Relaxed point defects in SrSiO3 (C2/c)

Each is one defect in a periodic cell, named by the atoms that it adds and removes. Nearby atoms may have rearranged, and its site needn't be the most stable one. Unless it was free, the lattice is the bulk crystal's, which may come from another functional.

One interstitial Ag atom (AgO54Si18Sr18, charge +2, atomic moments summing to 0.9 μB), loosely relaxed in r2SCAN:
91
Lattice="-4.0086 0 10.1278 12.3456 0 -0.0034 6.1728 10.7283 -0.0017" pbc="T T T"
O 13.452 2.861 1.008
O 7.312 6.424 1.039
O 13.472 10.026 1.037
O 9.107 2.927 1.129
O 5.167 3.118 1.105
O 15.284 6.543 1.148
O 11.396 6.644 1.099
O 17.705 10.332 1.165
O 8.905 10.231 1.287
Si 12.836 3.261 2.432
O 11.282 9.793 2.441
Ag 0.936 0.602 2.472
O 6.494 1.337 2.49
Si 5.204 2.399 2.525
O 11.303 2.635 2.481
Si 9.761 3.288 2.536
O 10.035 4.937 2.526
Si 11.367 5.936 2.522
O 5.141 6.21 2.516
Si 6.718 6.774 2.473
O 6.522 8.436 2.489
O 16.214 8.56 2.529
Si 5.233 9.453 2.51
Si 12.856 10.41 2.456
O 3.863 1.407 2.573
O 12.699 4.891 2.567
Si 3.614 6.875 2.553
Si 9.798 10.497 2.599
O 1.207 2.611 3.726
O 5.407 10.334 3.847
O 5.247 3.13 3.937
O 7.366 6.419 3.882
O 11.4 6.69 3.922
O 13.479 10.004 3.866
O 9.18 2.923 3.974
O 2.99 6.574 3.986
O 9.178 10.137 4.029
Sr 7.246 1.801 5.048
Sr 5.247 5.308 5.048
Sr 9.265 5.402 5.044
Sr 11.408 8.877 5.039
Sr -0.968 1.756 5.12
Sr 3.162 1.888 5.146
Sr 13.403 5.48 5.102
Sr 7.294 8.85 5.103
Sr 15.351 8.995 5.092
O 5.313 0.667 6.131
O 3.093 4.103 6.132
O 11.519 4.213 6.103
O 9.319 7.599 6.146
O 5.292 7.835 6.088
O 9.344 0.471 6.151
O 0.949 0.683 6.231
O 7.135 4.264 6.214
O 13.29 7.845 6.24
Si 10.896 3.88 7.538
Si 4.708 7.466 7.528
O 10.667 9.349 7.541
Si 1.614 0.28 7.621
Si 4.707 0.277 7.554
O 3.163 0.916 7.598
Si 9.344 1.196 7.575
O -1.681 2.224 7.575
O 8.025 2.222 7.573
Si 7.811 3.881 7.602
O 9.355 4.523 7.561
Si 3.15 4.801 7.567
O 1.829 5.824 7.627
O 4.481 5.812 7.552
Si 1.614 7.477 7.646
O 3.161 8.106 7.575
Si 9.344 8.338 7.554
O 8.019 9.35 7.576
O -0.796 4.254 8.948
O 5.375 7.842 8.931
O -2.99 0.453 8.985
O 5.36 0.616 8.97
O 3.188 4.027 8.955
O 7.216 4.221 9.046
O 9.367 7.607 8.971
O 1.015 0.598 9.069
O 1.032 7.853 9.083
Sr 7.193 1.772 10.015
Sr 3.271 8.955 10.028
Sr -0.858 1.832 10.05
Sr 3.217 1.853 10.096
Sr 1.107 5.293 10.122
Sr 5.249 5.336 10.086
Sr 9.425 5.437 10.071
Sr 7.319 8.822 10.085
Sr 11.355 8.891 10.065

One interstitial P atom (O54PSi18Sr18, charge -3), relaxed in r2SCAN:
91
Lattice="-4.0086 0 10.1278 12.3456 0 -0.0034 6.1728 10.7283 -0.0017" pbc="T T T"
Sr 5.1 5.305 -0.001
Sr 9.279 5.399 0.003
Sr 13.417 5.442 0.047
Sr 3.02 1.737 0.058
Sr 11.343 1.681 0.06
Sr 11.316 8.875 0.064
Sr 15.432 8.9 0.061
Sr 7.265 9.064 0.051
O 13.545 3.156 0.923
O 7.318 6.492 1.048
O 13.486 10.085 1.048
O 17.249 10.197 1.006
O 5.188 3.128 1.109
O 11.321 6.673 1.106
O 9.336 9.836 1.059
O 9.13 2.944 1.156
O 15.342 6.474 1.164
P 1.067 0.601 2.523
O 3.897 1.359 2.514
O 6.553 1.389 2.493
Si 5.202 2.367 2.51
O 11.33 2.682 2.512
Si 13.014 3.017 2.468
O 12.645 4.884 2.478
O 9.981 4.975 2.543
Si 11.382 5.905 2.512
O 5.188 6.16 2.522
Si 6.708 6.849 2.484
O 3.921 8.507 2.531
O 6.487 8.484 2.509
Si 5.351 9.768 2.517
O 11.32 9.851 2.527
Si 12.838 10.437 2.476
Si 9.807 3.317 2.554
Si 3.675 6.9 2.56
Si 9.525 10.459 2.558
O 5.226 3.112 3.922
O 7.388 6.458 3.875
O 11.383 6.682 3.914
O 13.547 10.073 3.869
O 9.189 2.949 3.983
O 1.289 3.19 3.974
O 3.061 6.497 3.991
O 4.946 10.19 4.04
O 9.389 9.93 4.105
Sr -0.874 1.691 4.949
Sr 3.029 1.825 4.981
Sr 7.272 1.777 5.024
Sr 5.247 5.295 5.029
Sr 13.42 5.389 4.968
Sr 11.439 8.898 4.973
Sr 15.432 8.982 4.985
Sr 7.252 9.052 4.987
Sr 9.292 5.458 5.055
O 9.276 0.48 6.145
O 5.354 0.686 6.126
O 11.474 4.266 6.101
O 5.365 7.801 6.123
O 3.203 4.006 6.185
O 7.155 4.258 6.211
O 9.326 7.616 6.189
O 13.314 7.843 6.229
O 0.942 0.688 6.257
Si 4.727 0.328 7.545
Si 9.344 1.214 7.55
O -1.676 2.224 7.537
Si 10.896 3.88 7.535
Si 4.738 7.453 7.546
Si 1.633 0.317 7.644
O 3.174 0.956 7.568
O 8.025 2.234 7.613
Si 7.801 3.888 7.623
O 9.348 4.516 7.603
Si 3.19 4.771 7.576
O 1.871 5.791 7.572
O 4.509 5.794 7.561
Si 1.645 7.45 7.616
O 3.192 8.088 7.585
Si 9.358 8.373 7.586
O 8.033 9.394 7.611
O 10.674 9.402 7.57
O -2.961 0.452 8.949
O 5.375 0.739 8.94
O -0.751 4.246 8.918
O 5.408 7.806 8.945
O 3.201 4.051 8.997
O 7.161 4.261 9.029
O 9.387 7.623 8.987
O 1.028 7.778 9.049
O 1.036 0.699 9.07
Sr 3.267 1.855 10.118

One interstitial P atom (O54PSi18Sr18, charge -1), loosely relaxed in r2SCAN:
91
Lattice="-4.0086 0 10.1278 12.3456 0 -0.0034 6.1728 10.7283 -0.0017" pbc="T T T"
Sr 11.249 8.866 0.037
Sr 15.434 9.058 0.017
Sr 11.313 1.613 0.075
O 13.267 9.967 0.877
O 7.325 6.442 1.04
O 5.471 10.123 1.044
O 13.499 2.932 1.067
O 5.026 3.157 1.082
O 15.304 6.521 1.147
O 11.247 6.65 1.082
O 9.164 10.038 1.138
O 8.973 2.68 1.413
P 9.112 0.909 2.239
O 9.997 4.81 2.406
Si 13.05 10.525 2.397
O 3.729 1.39 2.514
O 6.348 1.406 2.459
Si 5.052 2.408 2.491
Si 12.919 3.319 2.501
O 12.67 4.97 2.49
Si 11.268 5.886 2.484
O 5.168 6.192 2.498
Si 6.737 6.776 2.488
Si 3.649 6.883 2.538
O 3.929 8.536 2.502
Si 5.303 9.501 2.5
O 11.373 9.873 2.525
Si 9.83 10.439 2.54
O 11.396 2.67 2.585
O 6.582 8.42 2.584
Si 9.807 3.15 2.766
O 1.25 2.979 3.907
O 5.096 3.147 3.902
O 7.378 6.333 3.877
O 11.248 6.63 3.895
O 13.501 9.941 3.853
O 5.332 10.231 3.918
O 3.028 6.549 3.971
O 9.2 10.067 3.967
O 9.31 3.182 4.291
Sr 11.427 8.894 4.94
Sr -0.912 1.686 5.048
Sr 7.309 1.772 4.956
Sr 3.101 1.851 5.041
Sr 5.235 5.285 5.036
Sr 13.42 5.388 5.035
Sr 7.295 8.93 5.047
Sr 15.448 9.012 5.011
Sr 9.279 5.49 5.13
O 5.338 0.68 6.079
O 5.328 7.797 6.089
O 9.345 0.445 6.154
O 0.987 0.642 6.178
O 3.104 4.036 6.175
O 11.525 4.302 6.178
O 9.316 7.687 6.161
O 13.306 7.814 6.186
O 7.057 4.226 6.271
Si 4.736 0.329 7.514
O -1.684 2.227 7.54
O 4.476 5.784 7.537
Si 4.708 7.437 7.511
Si 1.632 0.31 7.597
O 3.178 0.953 7.556
Si 9.35 1.19 7.563
O 8.012 2.176 7.582
Si 7.759 3.822 7.64
Si 10.862 3.886 7.561
O 9.299 4.49 7.591
Si 3.148 4.775 7.581
O 1.835 5.803 7.613
Si 1.611 7.464 7.602
O 3.168 8.086 7.553
Si 9.366 8.385 7.591
O 8.031 9.391 7.646
O 10.684 9.406 7.572
O 5.394 0.737 8.908
O 5.38 7.782 8.915
O -2.943 0.446 8.973
O 0.995 0.74 8.992
O 3.195 4.041 8.995
O -0.859 4.247 8.987
O 9.398 7.592 8.966
O 0.996 7.835 9.024
O 7.17 4.149 9.092
Sr -0.956 1.779 10.108
Sr 3.124 1.83 10.059
Sr 1.042 5.334 10.105
Sr 5.263 5.389 10.076
Sr 9.403 5.444 10.108
Sr 3.317 8.949 10.089

One interstitial P atom (O54PSi18Sr18, charge +1), loosely relaxed in r2SCAN:
91
Lattice="-4.0086 0 10.1278 12.3456 0 -0.0034 6.1728 10.7283 -0.0017" pbc="T T T"
Sr 11.369 1.566 0.001
Sr 13.433 5.452 -0.002
O 13.46 2.878 1.05
O 7.335 6.448 1.028
O 5.515 10.103 1.022
O 5.133 3.105 1.086
O 15.328 6.546 1.124
O 11.232 6.683 1.059
O 9.17 10.005 1.095
O 13.854 10.517 1.334
O 8.936 2.341 1.563
P 9.091 0.614 2.069
O 9.917 4.784 2.25
O 11.446 9.889 2.272
Si 11.212 5.874 2.43
O 3.781 1.356 2.488
Si 5.048 2.445 2.538
O 11.301 2.582 2.518
Si 12.847 3.253 2.47
O 12.567 4.902 2.451
O 5.18 6.204 2.496
Si 6.759 6.77 2.485
Si 3.661 6.897 2.529
O 3.95 8.554 2.486
Si 5.347 9.495 2.484
Si 9.85 10.417 2.474
O 6.611 8.416 2.606
O 6.386 1.479 2.729
Si 9.783 3.213 2.699
Si 12.881 10.602 2.689
O 1.157 2.923 3.884
O 4.946 3.236 3.902
O 7.402 6.306 3.866
O 3.009 6.574 3.948
O 11.146 6.568 3.86
O 9.335 9.986 3.921
O 5.344 10.298 3.862
O 13.32 9.984 4.075
O 9.288 3.072 4.192
Sr 3.077 1.864 5.04
Sr 5.246 5.321 5.023
Sr 13.418 5.36 5.007
Sr 11.348 8.775 5.045
Sr 7.313 8.939 5.031
Sr 15.441 9.056 4.984
Sr -0.898 1.71 5.079
Sr 7.273 1.828 5.146
Sr 9.244 5.43 5.17
O 5.323 7.85 6.024
O 9.345 0.486 6.147
O 5.292 0.732 6.108
O 0.973 0.648 6.201
O 3.085 4.026 6.162
O 11.496 4.295 6.17
O 13.269 7.765 6.166
O 7.088 4.211 6.292
O 9.315 7.604 6.253
Si 4.696 7.476 7.436
Si 4.709 0.346 7.535
Si 3.161 4.795 7.545
O 4.477 5.821 7.465
O 3.155 8.103 7.485
Si 1.621 0.3 7.609
O 3.151 0.963 7.586
Si 9.38 1.192 7.573
O -1.66 2.232 7.567
O 8.039 2.185 7.64
Si 10.878 3.894 7.58
O 9.313 4.5 7.643
O 1.838 5.795 7.603
Si 1.615 7.446 7.565
Si 9.356 8.389 7.635
O 8.016 9.381 7.621
O 10.67 9.413 7.554
Si 7.773 3.835 7.683
O 5.377 7.816 8.842
O 5.359 0.715 8.944
O -2.912 0.423 8.966
O 1.025 0.672 9.049
O 3.256 4.094 8.979
O -0.823 4.252 8.998
O 1.032 7.827 9
O 7.16 4.162 9.12
O 9.39 7.717 9.083
Sr 3.06 1.964 9.976
Sr 5.265 5.489 9.958
Sr 3.312 8.925 10.05
Sr -0.962 1.776 10.105
Sr 1.071 5.345 10.111
Sr 7.182 8.852 10.051
Sr 11.558 8.98 10.063

One interstitial P atom (O54PSi18Sr18, charge +3), loosely relaxed in r2SCAN:
91
Lattice="-4.0086 0 10.1278 12.3456 0 -0.0034 6.1728 10.7283 -0.0017" pbc="T T T"
O 13.503 2.947 1.024
O 5.189 3.068 1.033
O 7.247 6.456 0.977
O 9.12 2.97 1.065
O 17.446 10.27 1.084
O 9.143 9.993 1.153
O 12.054 7.059 1.521
O 13.434 9.249 1.502
O 14.649 6.972 1.55
O 6.507 1.131 2.147
O 10.159 5.079 2.172
O 4.935 6.305 2.178
P 13.371 7.768 2.258
Si 5.239 2.268 2.405
Si 9.811 3.399 2.434
Si 6.575 6.834 2.369
O 3.881 1.308 2.489
O 11.326 2.705 2.466
Si 12.908 3.237 2.475
O 6.424 8.49 2.457
Si 5.177 9.597 2.531
O 12.75 4.915 2.569
O 16.147 8.634 2.649
Si 9.73 10.401 2.579
Si 11.46 5.914 2.667
Si 3.576 7.018 2.722
O 11.265 9.706 2.653
Si 12.778 10.33 2.678
O 5.398 2.958 3.825
O 7.122 6.356 3.783
O 1.206 2.826 3.867
O 9.167 3.193 3.873
O 5.266 10.351 3.919
O 9.088 10.101 3.997
O 3.136 6.498 4.135
O 11.258 6.556 4.082
O 13.488 10.213 4.069
Sr 3.09 1.792 5.029
Sr 5.235 5.178 4.99
Sr -0.918 1.793 5.053
Sr 7.298 1.857 5.111
Sr 1.101 5.312 5.111
Sr 9.12 5.467 5.059
Sr 7.187 8.977 5.061
Sr 11.356 8.818 5.168
Sr 15.453 9.109 5.2
O 5.325 0.658 6.139
O 3.147 4.002 6.085
O 11.52 4.217 6.12
O 5.286 7.896 6.134
O 9.342 0.589 6.169
O 0.914 0.695 6.249
O 7.097 4.251 6.245
O 9.259 7.62 6.201
O 13.31 7.85 6.227
Si 4.681 0.307 7.547
Si 10.893 3.915 7.546
O 9.339 4.545 7.539
Si 3.18 4.767 7.471
O 1.853 5.771 7.532
O 4.496 5.777 7.461
Si 4.701 7.433 7.533
Si 1.601 0.31 7.625
O 3.144 0.951 7.567
Si 9.354 1.254 7.617
Si 7.793 3.914 7.634
Si 1.614 7.424 7.615
O 3.154 8.068 7.642
Si 9.284 8.349 7.614
O 7.973 9.379 7.616
O 10.616 9.373 7.589
O -1.669 2.267 7.657
O 8.015 2.262 7.667
O 3.202 4.044 8.893
O -2.984 0.454 8.997
O 5.312 0.648 8.984
O -0.834 4.364 8.96
O 9.316 7.632 9.043
O 5.364 7.714 8.967
O 1.051 0.626 9.1
O 7.241 4.338 9.078
O 0.976 7.713 9.056
Sr 3.238 1.947 9.979
Sr 1.209 5.199 9.991
Sr 5.123 5.282 9.97
Sr 9.424 5.326 9.978
Sr 7.094 8.951 9.995
Sr 11.564 9.039 9.964
Sr 7.266 1.739 10.115
Sr -0.933 1.77 10.116
Sr 3.209 8.995 10.098

One interstitial P atom (O54PSi18Sr18, charge -2, atomic moments summing to 0.5 μB), relaxed in r2SCAN:
91
Lattice="-4.0086 0 10.1278 12.3456 0 -0.0034 6.1728 10.7283 -0.0017" pbc="T T T"
Sr 11.278 1.713 0.018
Sr 7.259 1.848 0.009
Sr 9.265 5.361 0.047
Sr 11.265 8.88 0.047
Sr 7.254 8.996 0.028
Sr 15.424 8.966 0.011
O 13.333 9.969 0.923
O 13.514 2.941 1.035
O 9.112 3.089 1.048
O 7.297 6.517 1.038
O 17.669 10.197 0.995
O 5.097 3.123 1.102
O 11.302 6.66 1.106
O 15.305 6.44 1.151
O 9.16 10.054 1.16
P 9.279 0.597 2.51
O 3.795 1.38 2.536
O 6.443 1.383 2.493
Si 5.129 2.379 2.513
O 11.388 2.658 2.513
Si 12.909 3.302 2.471
O 10.05 4.852 2.535
O 12.712 4.958 2.489
Si 11.315 5.891 2.51
O 5.166 6.159 2.506
Si 3.635 6.824 2.549
Si 6.674 6.899 2.467
O 6.408 8.516 2.49
O 16.189 8.462 2.523
Si 5.027 9.686 2.517
O 11.395 9.854 2.508
Si 13.108 10.479 2.46
Si 9.729 3.051 2.562
Si 9.86 10.431 2.552
O 1.24 2.929 3.872
O 5.155 3.127 3.922
O 7.36 6.501 3.861
O 11.356 6.663 3.913
O 3.032 6.464 3.986
O 13.409 9.936 3.973
O 9.227 10.067 3.982
O 5.371 10.181 4.029
O 9.183 3.099 4.103
Sr -0.932 1.7 5.001
Sr 7.267 1.782 5.004
Sr 5.241 5.307 5.034
Sr 9.274 5.434 4.983
Sr 13.421 5.376 5.026
Sr 7.261 8.913 4.988
Sr 11.403 8.876 4.973
Sr 15.434 9.005 5.024
Sr 3.094 1.845 5.054
O 5.314 0.698 6.121
O 11.53 4.245 6.116
O 5.311 7.779 6.117
O 9.31 0.454 6.168
O 0.983 0.703 6.212
O 3.145 4.038 6.17
O 7.098 4.245 6.22
O 9.31 7.616 6.165
O 13.301 7.808 6.198
Si 4.715 0.306 7.544
O -1.68 2.225 7.534
Si 10.887 3.881 7.524
O 9.34 4.513 7.539
O 10.665 9.381 7.548
Si 1.623 0.307 7.617
O 3.171 0.943 7.603
Si 9.345 1.207 7.571
O 8.021 2.222 7.592
Si 7.794 3.88 7.603
Si 3.154 4.769 7.584
O 1.834 5.79 7.59
O 4.475 5.786 7.588
Si 1.608 7.446 7.608
Si 4.703 7.443 7.553
O 3.154 8.082 7.583
Si 9.341 8.359 7.569
O 8.021 9.382 7.6
O 5.39 0.67 8.943
O -0.818 4.249 8.94
O 5.374 7.834 8.939
O -2.954 0.475 8.985
O 0.989 0.68 9.029
O 3.141 4.02 8.986
O 7.211 4.251 9.04
O 9.381 7.605 8.97
O 0.975 7.792 9.028
Sr -0.928 1.775 10.118
Sr 1.079 5.299 10.118
Sr 9.395 5.438 10.095

One interstitial P atom (O54PSi18Sr18, atomic moments summing to 0.6 μB), loosely relaxed in r2SCAN:
91
Lattice="-4.0086 0 10.1278 12.3456 0 -0.0034 6.1728 10.7283 -0.0017" pbc="T T T"
Sr 11.379 1.648 0.001
Sr 15.413 9.026 0.035
O 13.226 9.9 0.924
O 7.337 6.418 1.039
O 13.501 2.945 1.056
O 5.129 3.097 1.092
O 15.325 6.512 1.146
O 11.286 6.704 1.063
O 9.082 10.067 1.129
O 17.724 10.191 1.087
O 9.027 2.644 1.508
P 9.168 0.962 2.202
O 10.006 4.893 2.364
Si 12.798 10.337 2.403
O 6.393 1.27 2.453
O 3.775 1.364 2.517
Si 5.124 2.344 2.496
Si 12.935 3.344 2.492
O 12.673 4.994 2.478
Si 11.303 5.954 2.467
O 5.185 6.185 2.507
Si 6.753 6.774 2.482
Si 3.66 6.868 2.545
O 6.594 8.425 2.52
O 3.939 8.521 2.514
Si 5.313 9.482 2.515
O 11.229 9.75 2.548
Si 9.719 10.43 2.548
O 11.396 2.712 2.585
Si 9.86 3.296 2.779
O 13.493 9.911 3.782
O 1.268 2.997 3.89
O 5.204 3.079 3.907
O 7.389 6.375 3.885
O 11.259 6.659 3.893
O 5.338 10.207 3.932
O 3.039 6.528 3.975
O 9.11 10.103 3.984
O 9.317 3.223 4.268
Sr -0.91 1.684 5.039
Sr 7.308 1.792 4.989
Sr 3.098 1.855 5.047
Sr 5.24 5.265 5.026
Sr 13.426 5.386 5.04
Sr 11.393 8.872 5.011
Sr 15.436 9.005 5.003
Sr 7.269 8.921 5.065
Sr 9.281 5.511 5.158
O 9.334 0.451 6.14
O 5.353 0.664 6.087
O 5.295 7.803 6.075
O 0.981 0.673 6.195
O 3.118 4.036 6.171
O 11.527 4.299 6.17
O 9.335 7.705 6.167
O 13.272 7.793 6.197
O 7.08 4.248 6.273
Si 4.747 0.337 7.527
Si 9.355 1.194 7.549
O -1.677 2.223 7.536
O 4.472 5.792 7.529
Si 4.675 7.446 7.495
O 3.136 8.088 7.539
Si 1.637 0.322 7.601
O 3.187 0.956 7.559
O 8.021 2.191 7.576
Si 7.776 3.841 7.643
Si 10.879 3.883 7.56
O 9.318 4.498 7.607
Si 3.155 4.768 7.582
O 1.836 5.791 7.625
Si 1.589 7.448 7.609
Si 9.366 8.399 7.6
O 8.028 9.399 7.629
O 10.689 9.413 7.6
O 5.403 0.755 8.919
O 5.338 7.805 8.901
O -2.957 0.455 8.964
O 1.01 0.723 9.011
O 3.227 4.03 8.996
O -0.832 4.23 8.986
O 9.385 7.604 8.971
O 0.991 7.826 9.038
O 7.178 4.154 9.096
Sr 5.277 5.444 10.037
Sr -0.94 1.793 10.104
Sr 3.159 1.803 10.054
Sr 1.069 5.298 10.12
Sr 9.428 5.458 10.104
Sr 7.188 8.878 10.092
Sr 3.248 8.969 10.072

One interstitial P atom (O54PSi18Sr18, charge +2, atomic moments summing to 0.6 μB), loosely relaxed in r2SCAN:
91
Lattice="-4.0086 0 10.1278 12.3456 0 -0.0034 6.1728 10.7283 -0.0017" pbc="T T T"
Sr 11.236 1.607 0.048
Sr 3.12 1.779 0.023
Sr 7.308 1.831 0.006
Sr 7.258 8.957 0.033
O 13.376 2.898 0.936
O 15.399 6.588 0.932
O 5.266 3.091 1.141
O 7.307 6.477 1.055
O 13.496 9.983 1.067
O 9.284 2.8 1.228
O 11.073 6.831 1.151
O 9.122 10.129 1.186
O 17.273 10.125 1.2
Si 12.82 3.45 2.298
O 12.564 5.057 2.261
Si 3.653 6.766 2.375
O 6.58 1.298 2.499
Si 5.297 2.345 2.548
Si 11.218 6.028 2.502
O 5.156 6.12 2.513
Si 6.705 6.801 2.49
O 6.405 8.445 2.545
O 11.338 9.792 2.549
Si 12.911 10.367 2.497
O 3.911 1.395 2.599
Si 9.831 3.261 2.647
O 9.972 4.92 2.585
Si 5.058 9.424 2.62
Si 9.812 10.46 2.584
O 11.455 2.712 2.782
O 3.766 8.318 2.839
P 2.95 4.216 2.969
O 2.829 5.815 3.52
O 1.598 3.434 3.578
O 7.355 6.423 3.891
O 13.548 9.993 3.914
O 5.396 3.058 3.979
O 11.359 6.651 3.965
O 9.184 10.119 4.014
O 5.116 10.218 3.996
O 9.209 2.88 4.06
Sr 7.248 8.93 5.036
Sr 11.383 8.885 5.038
Sr 7.281 1.75 5.093
Sr 5.383 5.249 5.117
Sr 9.229 5.399 5.105
Sr -1.067 1.638 5.164
Sr 3.222 1.807 5.154
Sr 15.413 9.09 5.184
Sr 13.211 5.48 5.252
O 5.313 0.651 6.119
O 3.126 4.084 6.112
O 11.476 4.12 6.135
O 9.265 7.618 6.148
O 5.271 7.772 6.061
O 0.993 0.802 6.186
O 13.312 7.806 6.227
O 9.288 0.477 6.258
O 7.163 4.205 6.264
Si 4.714 7.445 7.526
Si 9.273 8.385 7.543
O 7.975 9.433 7.52
O 10.629 9.365 7.534
Si 4.707 0.285 7.55
Si 1.616 0.364 7.594
O 3.182 0.958 7.593
Si 10.88 3.817 7.59
O 9.351 4.478 7.606
Si 3.182 4.768 7.556
O 1.858 5.798 7.609
O 4.502 5.785 7.555
Si 1.639 7.461 7.647
O 3.173 8.097 7.584
Si 9.298 1.18 7.691
O -1.706 2.171 7.673
O 7.985 2.198 7.702
Si 7.797 3.853 7.683
O 5.378 0.629 8.95
O 3.214 3.996 8.948
O 5.379 7.836 8.915
O 1.015 0.696 9.033
O -0.782 4.24 8.965
O 9.263 7.67 8.963
O -3.037 0.407 9.078
O 7.203 4.278 9.096
O 1.036 7.823 9.067
Sr 9.398 5.517 9.975
Sr 11.39 8.947 10.022
Sr 1.169 5.232 10.061
Sr 5.253 5.382 10.105
Sr 7.228 8.939 10.101

One interstitial Ni atom (NiO54Si18Sr18, charge +2, atomic moments summing to 1.9 μB), loosely relaxed in r2SCAN:
91
Lattice="-4.0086 0 10.1278 12.3456 0 -0.0034 6.1728 10.7283 -0.0017" pbc="T T T"
O 7.337 6.492 1.029
O 13.472 10.023 1.017
O 5.152 3.108 1.101
O 15.318 6.508 1.109
O 11.359 6.647 1.07
O 9.143 2.866 1.152
O 1.166 2.472 1.276
O 5.555 10.491 1.321
O 8.766 10.301 1.37
Ni 1.042 0.62 1.778
O 12.707 4.814 2.337
O 16.275 8.587 2.345
O 11.228 9.811 2.34
Si 12.827 10.395 2.426
O 6.469 1.323 2.477
Si 5.195 2.4 2.53
O 10.062 4.889 2.513
Si 11.397 5.885 2.466
O 5.176 6.246 2.493
Si 6.745 6.82 2.475
Si 3.646 6.913 2.498
O 6.563 8.487 2.525
O 3.837 1.42 2.594
O 11.317 2.573 2.567
Si 9.777 3.243 2.568
Si 12.848 3.198 2.584
Si 5.267 9.509 2.597
Si 9.771 10.516 2.647
O 13.428 9.971 3.838
O 5.259 3.14 3.931
O 7.4 6.425 3.867
O 3.018 6.635 3.934
O 11.486 6.601 3.881
O 1.164 2.891 3.991
O 9.163 2.912 3.996
O 5.222 10.197 4.021
O 9.236 10.107 4.082
Sr 5.272 5.319 5.043
Sr 9.282 5.379 5.042
Sr 11.431 8.811 5.012
Sr -0.954 1.692 5.138
Sr 7.239 1.788 5.064
Sr 1.115 5.386 5.071
Sr 7.28 8.879 5.096
Sr 15.391 9.013 5.054
Sr 3.133 1.89 5.154
O 5.328 0.679 6.136
O 11.509 4.224 6.123
O 9.335 7.572 6.125
O 5.347 7.772 6.105
O 9.306 0.448 6.214
O 0.965 0.669 6.247
O 3.167 4.102 6.156
O 7.128 4.25 6.239
O 13.301 7.806 6.22
Si 4.72 0.26 7.543
Si 10.885 3.881 7.544
Si 4.735 7.448 7.535
O 3.183 8.08 7.547
Si 9.365 8.321 7.524
O 10.684 9.333 7.507
Si 1.636 0.257 7.625
O 3.177 0.901 7.612
Si 9.329 1.187 7.626
O -1.693 2.22 7.595
O 8.014 2.219 7.624
Si 7.804 3.879 7.626
O 9.346 4.521 7.584
Si 3.186 4.787 7.594
O 1.855 5.801 7.637
O 4.513 5.798 7.614
Si 1.631 7.454 7.618
O 8.04 9.332 7.563
O 9.389 7.602 8.948
O 5.369 7.867 8.944
O 5.363 0.574 8.974
O 3.202 4.009 8.983
O -0.813 4.238 8.969
O -2.986 0.471 9.057
O 1.033 0.568 9.076
O 7.229 4.214 9.084
O 1.063 7.854 9.061
Sr 7.119 1.792 10.017
Sr -0.761 1.886 9.997
Sr 9.428 5.484 10.046
Sr 3.263 8.887 9.992
Sr 11.353 8.86 10.035
Sr 3.232 1.829 10.103
Sr 1.116 5.303 10.119
Sr 5.257 5.337 10.112
Sr 7.363 8.796 10.051

One interstitial Ni atom (NiO54Si18Sr18, charge +4, atomic moments summing to 1.8 μB), loosely relaxed in r2SCAN:
91
Lattice="-4.0086 0 10.1278 12.3456 0 -0.0034 6.1728 10.7283 -0.0017" pbc="T T T"
Sr 5.121 5.305 0.009
O 13.391 10.013 1.041
O 0.973 2.388 1.137
O 9.107 2.922 1.122
O 5.124 3.119 1.114
O 7.339 6.299 1.052
O 11.503 6.572 1.098
O 15.314 6.659 1.177
O 5.633 10.474 1.216
O 8.453 10.498 1.641
Ni 0.66 0.79 2.33
O 11.077 9.888 2.269
O 6.624 8.37 2.425
Si 12.692 10.411 2.423
O 6.433 1.34 2.493
Si 12.772 3.139 2.471
Si 9.71 3.282 2.549
O 12.774 4.749 2.547
O 10.084 4.909 2.519
Si 11.436 5.866 2.517
O 5.152 6.231 2.543
Si 6.755 6.708 2.472
Si 5.436 9.461 2.477
Si 5.171 2.435 2.554
O 11.235 2.578 2.569
Si 3.663 6.969 2.578
O 4.02 8.679 2.576
O 3.807 1.503 2.675
Si 9.652 10.616 2.731
O 1.146 2.219 3.615
O 5.885 10.497 3.657
O 13.294 9.944 3.826
O 7.388 6.387 3.896
O 11.493 6.625 3.909
O 9.101 2.956 3.979
O 5.282 3.188 3.951
O 2.992 6.689 3.993
O 9.3 10.18 4.221
Sr 11.36 8.837 5.042
Sr 7.204 1.843 5.065
Sr 5.273 5.345 5.077
Sr 9.283 5.374 5.057
Sr 7.38 8.819 5.087
Sr 15.227 9 5.098
Sr -0.978 1.73 5.157
Sr 3.154 1.915 5.217
Sr 13.415 5.574 5.17
O 9.354 0.482 6.108
O 3.06 4.169 6.126
O 11.59 4.168 6.125
O 9.344 7.562 6.149
O 5.308 7.885 6.085
O 5.298 0.748 6.204
O 0.912 0.679 6.3
O 7.139 4.28 6.257
O 13.264 7.885 6.31
O 9.398 4.516 7.546
Si 4.714 7.507 7.521
Si 9.367 8.316 7.546
O 10.67 9.347 7.525
Si 4.676 0.27 7.588
Si 9.356 1.182 7.551
O -1.665 2.201 7.587
O 8.043 2.216 7.565
Si 7.855 3.882 7.619
Si 10.931 3.856 7.551
Si 3.146 4.846 7.573
O 4.483 5.85 7.551
O 3.17 8.147 7.577
O 8.027 9.309 7.572
Si 1.595 0.226 7.663
O 3.125 0.895 7.651
O 1.831 5.873 7.686
Si 1.624 7.529 7.705
O -2.979 0.405 8.938
O 3.21 4.027 8.936
O 5.387 7.865 8.933
O 5.296 0.579 9.027
O -0.804 4.213 8.992
O 9.408 7.602 8.972
O 0.977 0.512 9.114
O 7.305 4.195 9.092
O 1.084 7.923 9.157
Sr 7.128 1.769 9.944
Sr 9.491 5.482 10.046
Sr 3.354 8.971 10.041
Sr -0.867 1.806 10.072
Sr 3.196 1.879 10.124
Sr 5.287 5.314 10.062
Sr 7.378 8.732 10.071
Sr 11.334 8.9 10.073
